Relaxed surfaces of Hg5Ti3Ta18Nb3Cd (Cmm2)

Miller indices refer to the conventional cell with roughly a = 14.1 Å, b = 4.7 Å, c = 16.7 Å. A slab's termination, or an adsorbate's site, needn't be the most stable one. Unless it was free, the lattice is the bulk crystal's, which may come from another functional.

A (001) slab (1 Cd, 5 Hg, 3 Nb, 18 Ta and 3 Ti atoms), relaxed in r2SCAN with the first 12 atoms held:
30
Lattice="4.6986 0 0 2.3493 7.047 0 0 0 29.7833" pbc="T T F"
Ta 2.349 0 12.48
Ta 4.699 2.349 12.489
Ta 2.349 4.698 12.489
Ta 0 0 14.167
Ta 2.349 2.348 14.171
Ta 4.699 4.699 14.171
Ta 2.349 0 15.791
Ta 4.699 2.348 15.793
Ta 2.349 4.699 15.793
Ta 0 0 17.463
Ta 2.349 2.35 17.462
Ta 4.699 4.697 17.462
Hg 2.349 2.181 7.436
Hg 4.699 4.866 7.436
Cd 0 0 7.553
Nb 4.699 2.518 9.282
Nb 2.349 4.529 9.282
Nb 2.349 0 9.416
Ta 0 0 10.831
Ta 2.349 2.332 10.893
Ta 4.699 4.715 10.893
Ta 2.349 0 19.064
Ta 4.699 2.35 19.061
Ta 2.349 4.697 19.061
Ti 0 0 20.618
Ti 2.349 2.353 20.625
Ti 4.699 4.694 20.625
Hg 2.349 0 22.353
Hg 4.699 2.348 22.356
Hg 2.349 4.699 22.356
